Relaxed structures: Sn3Ir on amorphous HfO2

The learned potential PET-MAD made the oxide and the electrode by melting and quenching. DFT then relaxed the atoms toward forces of 0.1 eV/Å.

A periodic stack of oxide and electrode (Hf42Ir13O84Sn38), relaxed in r2SCAN:
177
Lattice="10.5 0 0 0 10.5 0 0 0 27.4916" pbc="T T T"
Hf 3.971 5.699 0.015
O 8.873 3.201 0.135
Hf 5.509 0.284 0.309
O 7.02 9.347 0.777
O 1.321 2.251 0.882
Hf 7.003 7.268 0.959
O 0.189 7.779 1.064
O 5.905 5.46 1.298
O 9.073 0.874 1.467
O 0.684 4.738 1.544
O 3.52 4.359 1.558
O 3.44 6.902 1.59
O 1.883 9.949 1.566
O 4.644 9.616 1.766
Hf 10.324 9.71 1.857
O 6.091 1.222 2.109
O 8.523 6.479 2.245
Hf 2.05 3.342 2.509
Hf 10.49 6.319 2.502
Hf 3.133 8.735 2.674
O 6.447 7.732 2.831
O 8.791 8.911 2.918
Hf 6.796 9.762 2.946
Hf 4.465 5.533 2.994
Hf 9.179 1.942 3.289
O 3.008 1.78 3.392
O 1.239 7.679 3.434
O 0.094 0.329 3.546
Hf 4.993 1.806 3.704
O 0.438 3.046 3.692
O 5.396 3.827 3.651
O 8.104 3.45 4.047
O 2.785 4.722 4.03
O 4.145 7.309 4.024
O 7.919 0.66 4.11
Hf 8.106 7.223 4.213
O 9.703 5.755 4.327
O 5.265 10.369 4.276
O 2.493 9.683 4.465
Hf 1.469 1.062 4.951
O 6.537 6.138 4.989
O 7.271 8.98 5.022
O 9.718 8.178 5.384
Hf 1.286 8.271 5.38
O 9.903 1.794 5.473
Hf 6.481 4.032 5.468
Hf 9.694 3.987 5.476
Hf 9.132 10.19 5.546
O 5.782 2.045 5.603
Hf 4.651 7.033 5.915
O 2.488 2.449 5.976
Hf 2.627 4.394 6.103
O 2.634 6.991 6.207
O 0.69 10.111 6.189
Hf 6.09 10.33 6.167
O 4.678 4.964 6.269
O 0.75 4.685 6.431
O 8.095 4.216 6.575
O 5.156 8.707 6.786
O 7.881 0.06 6.99
Sn 4.657 0.376 9.401
Sn 3.061 5.063 9.368
Sn 7.675 0.977 9.908
Sn 0.91 3.062 9.901
Sn 10.158 5.786 9.875
Sn 5.939 3.915 10.043
Sn 9.773 9.205 10.355
Sn 5.04 7.147 10.826
Sn 2.164 0.398 10.941
Ir 3.466 2.858 11.052
Ir 6.224 9.677 11.316
Ir 10.115 1.191 11.398
Sn 8.643 3.402 11.725
Ir 1.685 5.016 11.761
Sn 1.358 7.657 11.828
Sn 7.756 7.5 12.015
Sn 5.521 1.694 12.171
Ir 9.545 5.72 12.531
Sn 4.442 4.75 12.665
Sn 3.947 9.424 12.765
Sn 8.309 10.434 12.889
Sn 1.438 2.686 13.019
Ir 3.423 6.952 13.615
Sn 0.828 10.249 13.895
Ir 9.745 8.19 13.992
Ir 5.962 0.094 14.199
Sn 0.97 5.914 14.311
Sn 5.915 7.598 14.379
Sn 8.014 5.143 14.595
Sn 6.58 2.524 15.259
Ir 5.295 4.988 15.283
Sn 7.923 9.346 15.641
Sn 3.836 0.297 15.655
Ir 1.559 1.621 15.681
Sn 3.078 3.772 15.782
Sn 9.999 3.274 16.115
Sn 3.291 6.886 16.275
Ir 7.548 6.781 16.694
Sn 10.191 7.616 16.652
Ir 1.169 5.251 16.936
Ir 6.341 0.476 17.081
Sn 0.699 10.43 17.733
Sn 8.618 1.319 17.921
Sn 5.978 4.921 17.861
Sn 3.562 9.485 18.226
Sn 1.921 2.775 18.341
Sn 9.011 5.129 18.336
Sn 6.445 8.589 18.287
Sn 4.957 2.233 18.393
Sn 1.168 6.528 19.279
Sn 4.204 6.698 19.333
O 5.537 1.727 20.47
O 8.668 0.268 20.628
O 6.393 8.955 20.743
Hf 6.828 0.291 21.233
O 0.54 5.057 21.188
O 7.851 6.52 21.278
O 4.971 6.822 21.393
Hf 1.676 3.436 21.499
O 3.583 4.162 21.526
Hf 10.359 0.064 21.61
O 0.214 2.021 21.894
O 1.763 9.843 22.024
O 2.965 1.833 22.125
Hf 4.865 2.543 22.13
Hf 9.522 6.017 22.123
Hf 6.614 7.672 22.271
O 10.03 8.421 22.276
O 7.027 1.816 22.641
O 5.888 4.314 22.585
O 5.021 0.379 22.868
Hf 4.319 5.639 22.868
O 9.005 4.212 22.99
O 2.456 6.312 23.129
Hf 1.455 8.055 23.051
O 7.315 9.596 23.149
Hf 3.099 0.234 23.329
O 9.904 0.332 23.535
O 1.349 3.604 23.511
Hf 7.303 3.555 23.73
O 8.183 7.053 23.814
O 3.225 8.796 23.849
O 0.138 6.349 23.882
Hf 10.242 2.399 24.013
O 5.306 7.135 23.981
Hf 9.124 8.948 24.28
O 3.678 4.412 24.423
Hf 6.641 0.601 24.507
O 5.429 2.371 24.469
O 0.71 8.822 24.698
O 8.322 2.095 24.808
Hf 1.69 5.184 24.785
O 2.645 1.219 25.034
O 10.198 4.133 25.3
O 7.358 4.609 25.407
Hf 9.046 5.956 25.424
Hf 4.301 8.21 25.498
O 8.169 10.197 25.578
Hf 3.895 2.836 25.725
O 5.345 9.982 25.728
O 2.859 6.696 26
O 9.346 7.87 26.008
O 0.224 1.799 26.059
O 2.303 4.005 26.476
O 0.467 5.955 26.517
O 2.626 9.217 26.58
Hf 0.848 8.006 26.659
O 5.085 4.043 26.823
Hf 8.883 1.113 26.905
O 6.826 1.62 26.921
O 5.331 7.208 26.981
Hf 1.902 0.578 27.105
O 0.016 10.052 27.247
O 3.833 1.389 27.338
Hf 0.363 3.747 27.252
O 8.066 5.91 27.284
Hf 7.046 4.161 27.359

A periodic stack of oxide and electrode (Hf42Ir13O84Sn38), relaxed in r2SCAN:
177
Lattice="10.5 0 0 0 10.5 0 0 0 27.2087" pbc="T T T"
O 0.946 0.305 0.1
O 4.868 0.567 0.092
O 6.83 8.459 0.117
O 9.616 7.309 0.321
Hf 7.777 10.198 0.372
Hf 2.757 6.859 0.737
O 7.347 1.635 0.788
O 1.361 5.123 0.782
O 4.001 8.531 0.886
O 4.869 2.856 1.348
O 2.798 0.626 1.622
O 9.936 2.79 1.731
O 4.455 6.061 1.682
O 7.326 6.592 1.686
Hf 5.706 7.845 1.783
O 9.238 9.778 1.792
O 1.52 7.708 1.947
Hf 0.705 0.912 2.059
Hf 4.737 0.93 2.156
O 6.42 9.804 2.17
O 6.909 4.212 2.297
Hf 10.102 7.724 2.276
Hf 0.645 4.301 2.535
Hf 8.047 2.6 2.623
O 9.655 5.717 2.611
Hf 4.784 4.322 2.725
O 1.438 2.456 3.144
O 2.705 4.729 3.288
O 6.611 1.378 3.612
Hf 7.693 5.809 3.605
O 0.997 10.225 3.628
O 9.248 1.11 3.694
O 8.617 8.001 3.731
O 4.224 2.481 3.833
O 5.97 7.405 3.77
Hf 7.92 9.97 3.781
O 4.119 10.367 3.78
O 8.591 3.873 4.149
O 0.607 7.345 4.22
O 5.837 4.865 4.428
Hf 2.53 3.039 4.787
O 0.729 4.398 4.803
O 3.257 7.709 5.009
Hf 2.511 9.662 4.997
Hf 5.249 0.892 5.245
Hf 1.943 6.091 5.231
O 6.471 9.696 5.156
Hf 10.453 0.684 5.374
O 2.048 1.249 5.534
O 8.64 6.145 5.487
Hf 5.204 8.105 5.517
O 9.033 9.761 5.535
Hf 9.883 7.825 5.696
O 3.308 4.632 5.934
Hf 9.286 4.187 5.985
O 0.898 9.422 6.161
O 4.161 9.895 6.227
O 9.911 2.323 6.355
Hf 5.427 4.584 6.358
O 5.007 2.493 6.457
O 7.39 3.83 6.648
O 0.706 6.526 6.64
O 5.51 6.577 6.656
Sn 7.052 1.831 7.543
Sn 9.538 8.496 9.016
Sn 5.959 9.677 9.084
Sn 9.094 5.227 9.339
Sn 6.035 4.373 9.45
Sn 3.722 1.817 9.69
Sn 1.649 9.889 9.961
Ir 6.347 1.67 10.101
Sn 3.014 4.769 10.259
Sn 0.957 6.772 10.672
Sn 7.231 7.199 10.676
Ir 8.077 9.874 10.739
Sn 4.124 8.226 10.994
Sn 8.822 1.908 11.117
Ir 7.664 4.207 11.684
Ir 5.085 5.782 11.666
Ir 0.327 0.532 11.991
Sn 1.957 2.546 12.204
Sn 5.865 10.428 12.21
Sn 5.312 3.044 12.337
Sn 10.094 4.743 12.455
Sn 9.375 8.878 12.737
Sn 2.043 9.27 13.034
Ir 0.707 6.993 13.411
Sn 3.088 5.877 13.485
Sn 7.037 6.003 13.548
Ir 1.344 3.963 14.381
Ir 5.42 1.396 14.492
Sn 10.498 1.603 14.53
Sn 7.647 2.959 14.551
Ir 8.521 7.732 14.878
Sn 6.72 9.573 15.082
Sn 3.777 3.285 15.369
Sn 3.33 10.389 15.408
Sn 9.962 5.463 15.548
Sn 4.937 6.388 15.731
Sn 0.437 8.466 15.673
Ir 7.353 5.214 16.1
Ir 1.037 0.375 16.729
Ir 4.92 8.776 16.943
Sn 1.488 2.987 17.18
Sn 5.993 0.957 17.314
Sn 7.433 7.663 17.413
Ir 2.084 8.169 17.725
Sn 9.21 1.484 17.802
Sn 5.45 4.028 17.81
Sn 0.883 5.813 18.031
Sn 8.599 4.384 18.305
Sn 3.257 10.451 18.397
Sn 4.065 6.701 18.543
Sn 10.268 9.168 18.529
O 9.327 1.54 20.076
O 7.244 9.287 20.516
O 6.09 1.665 20.739
O 1.959 2.136 20.706
O 4.778 6.872 20.657
Hf 7.733 0.606 20.981
Hf 3.093 0.539 21.277
O 10.229 4.022 21.446
O 5.894 4.223 21.437
Hf 7.957 4.573 21.417
Hf 0.234 2.023 21.535
O 2.403 5.181 21.474
Hf 5.873 8.334 21.517
O 4.377 9.535 21.533
O 1.337 10.209 21.475
O 7.372 6.476 21.618
Hf 4.243 5.426 21.976
O 9.944 7.181 22.116
O 9.406 0.373 22.398
Hf 0.732 5.537 22.516
Hf 5.767 2.416 22.58
O 7.856 2.965 22.619
Hf 0.325 8.978 22.641
O 6.773 0.488 22.831
O 3.876 1.562 22.85
O 1.832 7.578 22.821
O 4.335 3.922 23.45
O 9.128 5.098 23.382
Hf 8.244 6.957 23.376
O 1.085 1.824 23.475
O 6.481 8.19 23.481
O 4.202 6.518 23.736
O 9.094 8.855 23.873
O 1.616 4.505 24.052
O 6.744 5.261 24.104
Hf 8.205 0.288 24.164
Hf 2.787 2.678 24.279
O 0.953 9.509 24.525
O 6.442 2.376 24.704
Hf 8.071 3.754 24.668
Hf 2.58 7.583 24.672
O 9.173 1.939 24.872
O 0.517 6.692 24.888
Hf 4.961 5.102 25.152
O 4.009 8.927 25.321
O 2.68 0.95 25.45
Hf 0.528 1.063 25.437
O 8.202 7.286 25.448
Hf 5.931 8.463 25.409
O 6.827 10.274 25.608
Hf 10.13 8.284 25.823
O 4.125 3.348 25.888
O 1.131 2.92 25.963
Hf 0.829 4.862 25.999
O 2.961 5.976 26.002
O 9.272 4.763 26.141
O 9.304 10.178 26.125
O 5.758 6.591 26.29
O 6.748 4.21 26.474
O 1.796 8.276 26.582
Hf 5.711 2.359 26.664
Hf 7.764 6.067 26.98
Hf 2.961 10.137 26.977

A periodic stack of oxide and electrode (Hf42Ir13O84Sn38), relaxed in r2SCAN:
177
Lattice="10.5 0 0 0 10.5 0 0 0 27.2309" pbc="T T T"
O 5.861 1.394 0.014
Hf 2.245 0.072 0.075
O 0.574 1.206 0.139
Hf 0.544 4.752 0.244
O 7.303 3.511 0.631
Hf 5.466 10.07 0.875
O 9.13 6.591 1.073
O 6.58 5.973 1.233
O 1.315 6.528 1.2
O 9.755 3.628 1.263
O 4.367 3.341 1.404
Hf 9.636 1.366 1.509
O 3.898 6.687 1.477
O 3.516 0.699 1.605
O 2.059 4.137 1.576
O 6.872 8.511 1.567
O 9.367 9.77 1.6
Hf 6.101 2.386 1.771
O 1.591 9.53 1.785
Hf 0.011 8.112 1.898
Hf 8.179 4.864 1.998
O 6.878 0.513 2.113
O 4.619 9.05 2.494
O 0.876 1.622 2.577
Hf 5.628 7.154 2.626
Hf 2.924 2.563 2.807
Hf 2.627 5.86 2.912
O 7.654 3.027 3.092
Hf 2.901 9.612 3.324
Hf 7.856 9.665 3.259
O 1.73 7.763 3.397
O 4.927 1.986 3.477
O 9.206 0.815 3.641
O 9.37 5.331 3.608
O 6.677 5.52 3.672
O 9.426 8.122 3.681
O 3.577 4.249 3.867
O 4.189 6.839 4.077
O 6.851 8.123 4.106
O 2.778 0.947 4.187
Hf 0.591 1.186 4.525
O 1.38 3.124 4.537
O 1.448 5.663 4.671
O 6.925 0.378 4.831
Hf 8.186 6.664 4.805
Hf 7.913 2.154 4.861
O 1.016 9.727 4.913
Hf 4.805 1.108 5.227
O 4.325 9.545 5.228
Hf 0.946 7.685 5.302
Hf 10.273 4.464 5.358
Hf 6.04 4.732 5.498
O 9.757 2.373 5.633
O 8.133 4.468 5.658
O 6.186 2.692 5.779
Hf 2.773 4.078 5.852
Hf 4.518 7.631 5.929
O 9.84 6.587 5.979
O 6.53 6.595 6.112
O 3.612 2.361 6.254
O 4.296 5.315 6.338
O 2.595 7.601 6.31
O 1.064 4.324 6.945
Sn 4.743 7.941 9.015
Sn 0.527 4.461 9.094
Sn 0.029 0.442 9.179
Sn 5.48 3.236 9.166
Sn 1.205 7.531 9.182
Sn 7.445 9.304 9.767
Sn 6.475 5.83 10.014
Sn 8.36 3.305 10.454
Sn 3.174 4.764 10.603
Sn 2.921 10.231 10.615
Sn 9.268 6.404 10.821
Ir 3.095 7.41 11.04
Sn 6.049 1.343 11.222
Ir 8.761 0.687 11.313
Sn 0.72 2.459 11.27
Ir 5.314 9.252 11.469
Sn 0.103 9.1 11.612
Ir 5.477 4.196 11.966
Ir 9.846 4.364 12.608
Sn 7.689 9.114 12.779
Sn 1.473 6.208 12.867
Sn 4.964 6.797 12.898
Ir 2.43 3.557 13.009
Ir 2.425 9.071 13.056
Ir 9.457 7.211 13.412
Sn 7.444 5.131 13.561
Sn 8.887 1.763 13.66
Sn 2.092 1.006 13.901
Sn 4.799 2.606 13.906
Sn 4.798 9.641 14.181
Ir 6.918 7.608 14.833
Sn 0.436 8.931 14.787
Sn 0.733 3.48 15.041
Sn 3.389 4.839 15.319
Ir 3.815 7.417 15.307
Ir 8.732 3.699 15.386
Ir 10.465 0.883 15.722
Sn 7.629 10.241 15.688
Ir 5.179 1.039 15.963
Sn 9.163 6.242 15.973
Sn 6.359 3.432 16.462
Sn 5.725 6.333 16.861
Sn 1.608 7.104 16.88
Sn 2.409 0.897 17.092
Sn 4.376 9.178 17.304
Sn 9.418 2.502 17.691
Sn 1.723 4.115 17.782
Sn 7.785 8.16 17.847
Sn 0.139 9.617 17.82
Sn 6.539 0.574 18.421
Sn 4.305 2.584 18.424
O 0.417 7.176 20.626
O 3.661 4.875 20.679
O 3.547 8.425 20.73
O 0.269 0.148 20.932
O 0.763 3.528 21.008
O 6.075 6.704 21.125
O 8.816 5.142 21.24
O 6.002 3.254 21.411
Hf 0.278 5.375 21.504
Hf 3.937 6.635 21.564
Hf 0.02 8.787 21.632
O 8.528 8.83 21.598
Hf 0.004 1.871 21.812
Hf 7.02 5.015 21.911
O 5.828 10.361 21.87
O 3.076 1.427 21.987
Hf 4.007 3.435 22.019
O 8.572 1.897 22.1
Hf 3.687 9.894 22.055
Hf 6.751 8.404 22.17
O 2.156 6.132 22.56
Hf 6.642 1.67 22.655
O 1.769 9.354 22.815
O 4.887 5.239 23.004
O 4.678 8.065 23.024
O 7.409 6.53 23.375
O 4.887 2.257 23.546
O 10.456 5.121 23.498
O 10.225 7.847 23.549
O 0.823 1.949 23.643
O 2.809 3.72 23.801
O 7.116 3.902 23.808
O 6.801 9.107 24.071
O 3.999 10.324 24.093
Hf 2.947 1.617 24.187
Hf 1.826 5.404 24.396
O 7.21 1.21 24.573
Hf 9.183 6.371 24.598
Hf 5.969 5.368 24.719
Hf 1.033 8.956 24.679
O 9.873 10.376 24.697
Hf 4.932 8.771 24.933
O 2.656 7.57 24.959
O 1.764 0.254 25.281
Hf 8.067 10.056 25.424
Hf 10.439 1.815 25.497
O 9.165 3.297 25.535
O 0.314 6.033 25.834
O 8.736 8.071 25.82
Hf 7.284 2.777 25.924
O 5.353 3.909 25.933
O 7.726 5.637 25.881
O 5.456 6.989 25.874
O 1.32 3.471 26.129
O 3.343 1.767 26.247
O 2.894 5.441 26.294
O 6.433 9.276 26.505
O 8.6 1.128 26.783
O 1.197 8.697 26.779
Hf 3.573 3.603 26.858
O 3.872 9.171 26.886
Hf 2.75 7.329 27.046
Hf 7.321 7.293 27.09

A periodic stack of oxide and electrode (Hf42Ir13O84Sn38), relaxed in r2SCAN:
177
Lattice="10.5 0 0 0 10.5 0 0 0 27.2131" pbc="T T T"
O 9.84 0.867 0.097
Hf 6.24 4.689 0.149
O 5.061 0.695 0.246
O 9.51 8.858 0.272
Hf 3.604 2.308 0.361
Hf 3.764 7.463 0.493
O 1.666 1.792 0.701
Hf 7.86 7.585 0.764
O 9.272 3.335 1.023
O 7.584 0.118 1.209
O 9.635 6.503 1.217
O 1.985 6.816 1.378
O 6.058 3.175 1.54
O 5.983 8.099 1.598
O 3.619 9.175 1.599
O 3.409 3.715 1.835
O 7.249 5.726 1.788
O 4.442 5.989 1.786
O 1.128 9.908 1.819
Hf 7.859 2.124 1.904
Hf 5.522 10.171 1.893
Hf 9.647 9.881 2.163
O 3.847 1.232 2.374
Hf 9.411 4.918 2.394
O 8.376 8.372 2.658
O 0.778 4.185 2.805
Hf 2.561 5.475 2.769
O 9.208 1.084 3.084
O 6.349 1.282 3.189
Hf 5.831 6.307 3.205
Hf 2.636 10.29 3.185
Hf 4.752 2.95 3.322
O 8.179 3.551 3.303
O 4.836 9.806 3.861
O 1.575 1.222 4.161
O 5.988 4.534 4.167
O 9.073 5.989 4.171
O 3.931 6.609 4.196
O 10.186 9.386 4.213
O 3.142 4.073 4.333
O 1.396 6.095 4.379
Hf 1.254 3.118 4.509
Hf 8.411 8.114 4.636
O 6.399 7.581 4.689
O 2.546 9.077 4.909
O 4.668 2.043 5.081
O 9.852 2.858 5.116
O 7.793 9.953 5.145
Hf 6.011 0.645 5.182
Hf 9.375 0.83 5.165
Hf 7.762 3.803 5.273
Hf 4.501 8.378 5.379
O 7.572 1.882 5.794
Hf 2.876 5.673 5.903
Hf 10.347 5.776 5.906
Hf 0.858 8.855 6.08
O 1.314 4.289 6.226
O 9.643 7.711 6.174
O 8.659 4.927 6.549
O 5.141 9.894 6.509
O 0.021 0.069 6.567
O 1.451 6.894 6.741
O 4.12 7.064 6.828
Sn 4.902 3.776 7.704
Sn 4.632 10.44 8.78
Sn 4.867 6.603 8.883
Sn 9.707 3.138 9.02
Sn 2.111 8.842 8.982
Sn 6.922 8.744 9.351
Sn 6.935 4.226 9.8
Sn 9.857 9.682 9.817
Sn 0.376 5.909 9.899
Ir 4.815 2.32 10.093
Sn 7.188 1.093 10.211
Sn 3.081 4.351 10.167
Sn 2.209 1.311 10.351
Ir 2.855 6.969 10.735
Ir 9.572 1.42 11.208
Ir 0.869 3.438 11.31
Sn 8.655 7.321 11.339
Sn 5.135 7.284 11.976
Sn 1.8 9.099 12.093
Ir 6.75 9.402 12.146
Sn 4.716 0.678 12.31
Ir 7.06 5.495 12.272
Sn 8.989 3.791 12.351
Sn 5.237 3.663 12.527
Ir 9.683 9.434 12.633
Sn 1.661 5.603 12.691
Sn 8.053 0.883 13.343
Sn 1.819 2.351 13.566
Ir 2.959 10.421 14.132
Sn 9.62 7.365 14.261
Ir 7.376 3.171 14.431
Ir 4.269 2.465 14.616
Sn 5.538 9.282 14.666
Sn 6.844 5.843 14.9
Sn 0.32 10.371 14.966
Ir 1.079 5.882 15.179
Sn 2.648 8.022 15.175
Sn 9.966 3.708 15.333
Sn 3.523 4.754 15.74
Sn 6.203 1.325 16.07
Ir 4.902 7.128 16.082
Sn 3.047 1.027 16.597
Ir 9.082 6.196 16.588
Sn 0.3 8.132 17.18
Sn 8.982 1.464 17.325
Sn 7.575 4.008 17.265
Sn 0.82 4.982 17.794
Sn 7.136 7.435 17.75
Sn 5.099 9.459 17.973
Sn 5.069 5.366 18.31
Sn 3.021 7.441 18.259
O 9.206 1.613 19.678
O 0.591 9.367 20.388
Hf 0.057 0.676 20.869
O 8.235 4.375 21
O 0.979 5.903 21.1
O 5.998 2.487 21.23
Hf 7.995 2.486 21.188
O 3.298 4.288 21.343
Hf 0.397 7.733 21.509
O 6.387 9.552 21.484
O 6.01 6.072 21.677
O 8.904 7.71 21.721
O 3.606 7.901 21.759
O 8.93 0.309 21.916
O 3.54 0.801 21.871
O 10.292 2.673 21.987
Hf 4.265 2.718 22.131
Hf 4.148 5.983 22.14
Hf 4.563 9.573 22.227
Hf 7.881 5.854 22.259
Hf 1.037 4.435 22.423
O 0.887 0.523 22.768
Hf 7.797 9.205 22.797
O 7.835 2.217 23.265
O 9.889 5.248 23.279
O 1.059 8.1 23.269
O 2.312 2.918 23.36
O 4.819 4.121 23.614
O 2.364 5.595 23.608
Hf 9.762 1.477 23.716
O 7.486 7.394 23.751
O 7.364 4.788 23.928
Hf 2.432 1.029 23.953
O 5.937 9.365 23.966
O 3.384 9.648 23.985
O 4.747 1.556 24.057
O 4.439 6.83 24.052
O 8.857 10.22 24.423
Hf 2.559 7.802 24.47
Hf 6.448 2.967 24.584
O 9.786 3.096 25.019
O 0.757 1.104 25.24
Hf 3.506 4.787 25.215
Hf 9.04 5.144 25.162
Hf 6.077 7.411 25.171
O 9.816 6.974 25.426
Hf 5.012 0.015 25.491
O 6.836 1.11 25.637
O 3.072 0.721 26.02
O 2.496 6.434 26.092
O 4.464 8.55 26.099
O 2.339 3.52 26.241
O 7.484 3.729 26.192
O 1.603 8.69 26.191
O 4.893 3.429 26.252
Hf 8.277 10.381 26.342
O 4.938 5.973 26.416
O 7.431 6.262 26.424
O 7.043 8.818 26.413
O 0.116 4.929 26.637
Hf 0.319 2.951 26.773
Hf 0.497 6.953 26.938
Hf 1.267 0.023 26.967

A periodic stack of oxide and electrode (Hf42Ir13O84Sn38), relaxed in r2SCAN:
177
Lattice="10.5 0 0 0 10.5 0 0 0 27.2537" pbc="T T T"
Hf 6.184 3.417 0.103
Hf 1.38 0.846 0.267
O 8.085 4.672 0.515
Hf 0.12 8.029 0.59
Hf 8.023 0.593 0.72
O 9.916 1.497 0.779
O 6.077 1.549 1.172
O 1.47 9.514 1.164
O 9.236 9.338 1.291
O 0.144 4.087 1.361
O 7.089 6.746 1.648
O 1.698 7.094 1.586
O 2.601 4.737 1.822
O 4.191 9.075 1.772
O 6.9 9.621 1.872
O 5.934 4.138 2.024
O 9.78 6.79 2.017
O 1.583 1.691 2.186
O 8.141 2.613 2.274
Hf 7.789 4.888 2.574
Hf 10.127 2.565 2.706
Hf 0.976 5.487 2.694
Hf 8.231 8.101 2.698
Hf 2.49 8.543 2.782
Hf 5.912 2.404 3.131
O 4.306 0.887 3.163
Hf 5.514 9.777 3.288
O 9.661 4.491 3.599
Hf 2.584 1.671 3.888
O 1.724 10.068 3.875
O 8.021 6.317 4.02
O 1.362 3.425 4.109
O 1.662 6.989 4.143
O 6.716 0.856 4.197
O 9.639 1.344 4.225
O 4.114 8.498 4.201
O 9.364 8.87 4.238
O 4.28 3.004 4.366
O 6.724 8.47 4.365
O 7.234 3.675 4.462
Hf 0.118 10.316 5.137
Hf 8.791 5.094 5.474
O 1.502 1.365 5.689
Hf 7.857 1.823 5.679
O 5.385 5.619 5.734
Hf 4.988 7.518 5.733
Hf 8.126 8.53 5.906
O 0.348 5.329 6.019
Hf 1.017 3.333 6.121
Hf 4.786 3.784 6.137
Hf 1.387 7.074 6.11
O 9.334 3.193 6.221
O 8.703 10.469 6.262
O 0.451 8.743 6.401
O 6.196 2.428 6.579
O 2.836 3.86 6.615
O 8.624 6.753 6.569
O 3.247 7.384 6.656
O 6.272 8.553 6.884
Sn 6.166 9.267 8.996
Sn 8.359 1.017 9.16
Sn 3.492 8.253 9.296
Sn 4.364 1.202 9.423
Sn 4.862 4.079 9.399
Sn 0.133 9.603 9.356
Sn 8.011 3.918 9.571
Sn 0.95 2.146 9.697
Sn 9.397 6.376 10.274
Ir 1.318 7.555 10.43
Ir 8.293 8.784 10.401
Sn 2.359 5.142 10.561
Ir 2.364 10.365 10.734
Ir 6.209 2.622 11.239
Ir 9.082 2.268 11.583
Sn 6.691 7.262 11.841
Sn 7.403 0.215 11.944
Ir 7.89 4.947 12.242
Sn 4.319 0.995 12.362
Sn 3.289 8.363 12.363
Sn 0.046 4.212 12.518
Sn 5.087 4.743 12.461
Sn 0.585 0.823 12.619
Sn 10.217 8.314 12.584
Ir 1.646 6.371 12.96
Ir 5.644 9.232 13.316
Sn 7.401 2.765 13.68
Sn 2.643 2.53 14.233
Ir 3.57 5.109 14.595
Sn 8.931 5.772 14.577
Sn 7.952 8.836 14.864
Ir 0.848 4.554 15.062
Sn 5.026 7.404 15.195
Sn 5.357 0.511 15.274
Sn 9.814 2.376 15.504
Sn 1.759 7.053 15.489
Sn 0.801 10.277 15.573
Sn 5.775 4.582 15.931
Ir 7.134 2.358 16.284
Ir 3.025 0.999 16.55
Ir 7.472 6.654 16.569
Sn 3.015 3.683 16.913
Sn 8.402 0.241 17.326
Sn 3.351 8.997 17.331
Sn 9.785 7.597 17.517
Sn 0.292 4.111 17.787
Sn 8.007 4.389 17.792
Sn 6.319 8.651 17.85
Sn 5.304 1.332 18.074
Sn 0.886 1.163 18.276
Sn 2.002 6.427 18.616
O 7.264 4.703 19.783
O 2.795 1.555 20.673
O 0.616 5.881 20.698
Hf 7.113 6.506 20.722
O 5.19 6.795 20.91
O 8.771 7.657 21.046
O 7.603 1.143 21.139
O 9.453 3.436 21.066
Hf 1.975 10.297 21.118
O 2.229 8.214 21.188
O 10.46 9.658 21.195
Hf 7.523 3.209 21.296
O 4.061 9.901 21.291
O 5.414 2.599 21.427
O 6.578 9.18 21.377
Hf 0.262 7.63 21.53
Hf 0.605 4.165 21.738
Hf 5.73 0.507 21.861
O 2.75 4.49 21.901
Hf 4.234 8.05 22.012
Hf 8.465 9.778 21.96
Hf 3.493 2.619 22.13
O 7.281 5.316 22.279
O 1.243 2.363 22.536
O 1.81 10.243 23.165
O 7.664 3.076 23.306
O 9.375 0.662 23.358
O 4.345 1.173 23.35
O 6.909 0.22 23.513
O 0.648 5.083 23.527
O 0.403 7.681 23.526
O 3.046 7.236 23.642
O 8.449 8.636 23.585
O 4.846 5.375 23.778
O 5.225 8.475 23.764
Hf 2.769 5.118 23.858
Hf 0.557 1.262 24.038
Hf 6.775 4.779 24.185
O 3.086 3.172 24.295
Hf 1.826 8.76 24.64
Hf 7.924 1.624 24.723
O 6.863 6.844 24.785
Hf 6.978 9.039 24.786
Hf 10.136 6.349 25.006
O 9.802 2.442 25.092
O 6.061 2.873 25.154
Hf 4.723 6.953 25.19
Hf 4.325 1.819 25.315
O 8.569 4.992 25.296
O 0.978 10.448 25.633
O 5.555 0.198 25.739
O 3.151 5.676 25.832
O 3.456 8.553 25.894
O 0.935 7.646 26.003
O 8.067 10.382 26.073
O 0.53 5.096 26.27
O 5.856 5.236 26.325
O 9.052 7.412 26.465
O 5.939 8.121 26.602
O 7.886 2.367 26.716
O 1.365 2.699 26.672
O 3.304 0.71 26.828
Hf 9.736 3.565 26.805
Hf 7.368 6.453 26.915
O 4.163 3.208 26.963
Hf 4.564 9.634 27.109
Hf 2.455 4.319 27.187
